Relaxed structures: SrTiO3/CaZr0.5Ti0.5O3 on NaNbO3(001)

Each layer is strained to the substrate's lattice, and an alloy is one ordered cell. In a superlattice, the layers' middles were held while the interfaces relaxed.

Bulk SrTiO3, strained in its (001) plane, started from a⁻a⁻c⁺ tilts (SrTiO3), relaxed in r2SCAN:
{"group": "Imma", "cell": {"a": 5.492, "b": 7.836, "c": 5.492}, "sites": [["O", "4e", 0, 0.25, 0.0217], ["O", "8g", 0.25, 0.011, 0.75], ["Sr", "4e", 0, 0.25, 0.5007], ["Ti", "4a", 0, 0, 0]]}

Bulk SrTiO3, strained in its (001) plane, started from a⁻a⁻c⁻ tilts (SrTiO3), relaxed in r2SCAN:
{"group": "C2/c", "cell": {"a": 9.583, "b": 5.492, "c": 5.492, "beta": 124.96}, "sites": [["O", "4e", 0, 0.2505, 0.75], ["O", "8f", 0.2498, 0.0203, 0.7295], ["Sr", "4e", 0, 0.25, 0.25], ["Ti", "4c", 0.25, 0.25, 0]]}

Bulk CaZr0.5Ti0.5O3, strained in its (001) plane, started from a⁻a⁻c⁺ tilts (CaZr0.5Ti0.5O3), relaxed in r2SCAN:
{"group": "P2_1/c", "cell": {"a": 5.492, "b": 5.492, "c": 9.569, "beta": 124.68}, "sites": [["Ca", "4e", 0.2615, 0.0444, 0.7518], ["O", "4e", 0.1662, 0.028, 0.2579], ["O", "4e", 0.26, 0.6954, 0.0489], ["O", "4e", 0.3557, 0.209, 0.0485], ["Ti", "2d", 0.5, 0, 0.5], ["Zr", "2a", 0, 0, 0]]}

Bulk CaZr0.5Ti0.5O3, strained in its (001) plane, started from a⁻a⁻c⁻ tilts (CaZr0.5Ti0.5O3), relaxed in r2SCAN:
{"group": "P-1", "cell": {"a": 5.492, "b": 5.492, "c": 5.537, "alpha": 119.39, "beta": 119.63, "gamma": 90.0}, "sites": [["Ca", "2i", 0.2691, 0.7502, 0.518], ["O", "2i", 0.1559, 0.2662, 0.9052], ["O", "2i", 0.3097, 0.3096, 0.5142], ["O", "2i", 0.3207, 0.8045, 0.0043], ["Ti", "1e", 0.5, 0.5, 0], ["Zr", "1a", 0, 0, 0]]}

A superlattice of the two layers (11 Ca, 72 O, 13 Sr, 18 Ti and 6 Zr atoms), relaxed in r2SCAN:
120
Lattice="5.492 0 0 0 5.492 0 -0.132 -0.0019 47.1644" pbc="T T T"
Ti 2.678 2.717 0.051
Zr 0.011 5.447 0.058
O 3.798 1.154 0.307
O 4.334 3.801 0.321
O 2.27 2.882 1.943
Ca 2.765 5.258 1.949
Ca 5.434 2.501 1.977
O 0.461 0.147 2.07
O 3.871 1.058 3.57
O 4.423 3.878 3.574
Ti 5.454 0.003 3.963
Zr 2.73 2.75 3.966
O 1.037 1.59 4.338
O 1.557 4.411 4.339
Ca 2.65 0.247 5.923
Ca 0.022 2.993 5.895
O 4.941 5.334 5.853
O 3.224 2.588 5.979
O 1.114 1.673 7.485
O 1.641 4.344 7.487
Zr 5.444 0 7.869
Ti 2.698 2.746 7.869
O 3.755 1.148 8.251
O 4.282 3.819 8.254
O 2.183 2.9 9.775
Ca 2.74 5.248 9.823
O 0.443 0.154 9.899
Ca 5.378 2.502 9.851
O 3.836 1.073 11.419
O 4.363 3.894 11.422
Ti 5.42 0 11.804
Zr 2.674 2.746 11.804
O 0.985 1.598 12.186
O 1.512 4.419 12.189
O 4.905 5.338 13.71
Ca 2.608 0.244 13.785
O 3.165 2.592 13.833
Ca -0.03 2.99 13.758
O 1.066 1.671 15.339
O 1.586 4.345 15.363
Zr 5.388 0.011 15.733
Ti 2.648 2.746 15.733
O 3.696 1.146 16.117
O 4.232 3.824 16.136
O 2.135 2.88 17.631
Ca 2.681 5.244 17.708
O 0.369 0.195 17.767
Ca 5.315 2.528 17.757
O 3.765 1.078 19.341
O 4.285 3.936 19.347
Zr 2.589 2.721 19.654
Ti 5.404 5.487 19.655
O 1.478 4.46 19.886
O 0.865 1.672 20.051
Sr 2.599 0.113 21.732
O 2.985 2.756 21.705
O 5.107 5.354 21.666
Ca 5.361 2.941 21.781
O 1.107 1.503 23.404
O 1.344 4.207 23.49
Ti 5.338 0.084 23.579
Ti 2.643 2.825 23.629
O 3.874 1.248 23.756
O 4.099 4.01 23.798
O 0.028 0.035 25.576
Sr 2.623 0.007 25.609
O 2.479 2.717 25.576
Sr 5.371 2.758 25.598
Ti 5.376 0 27.522
O 4.082 1.459 27.486
Ti 2.607 2.739 27.543
O 3.917 4.201 27.46
O 1.344 1.285 27.619
O 1.166 4.032 27.59
Sr 5.359 2.74 29.499
O 2.663 2.759 29.498
Sr 2.624 5.481 29.502
O 5.322 5.487 29.498
Ti 5.36 -0.001 31.458
O 3.876 1.261 31.459
O 1.13 1.484 31.456
Ti 2.614 2.745 31.458
O 4.098 4.007 31.459
O 1.352 4.23 31.456
Sr 2.614 -0.001 33.421
O 5.363 -0.001 33.421
O 2.611 2.745 33.421
Sr 5.36 2.745 33.421
Ti 5.36 -0.001 35.384
O 1.352 1.261 35.386
O 4.098 1.483 35.382
Ti 2.614 2.745 35.384
O 1.13 4.007 35.386
O 3.876 4.229 35.382
Sr 2.614 -0.001 37.348
O 5.357 -0.001 37.348
O 2.617 2.745 37.348
Sr 5.36 2.745 37.348
Ti 5.367 0.002 39.29
O 3.896 1.288 39.334
O 1.141 1.475 39.27
Ti 2.604 2.748 39.31
O 4.077 4.036 39.331
O 1.336 4.223 39.268
Sr 2.61 0.012 41.241
Sr 5.358 2.758 41.241
O -0.047 -0.001 41.251
O 2.523 2.751 41.253
O 4.031 1.432 43.102
O 3.932 4.175 43.105
Ti 5.345 0.028 43.186
Ti 2.621 2.777 43.234
O 1.272 1.345 43.289
O 1.199 4.09 43.296
Sr 2.608 0.054 45.087
Sr 5.346 2.783 45.086
O 5.16 5.476 45.139
O 2.799 2.721 45.179
O 0.98 1.709 46.976
O 1.595 4.384 46.977
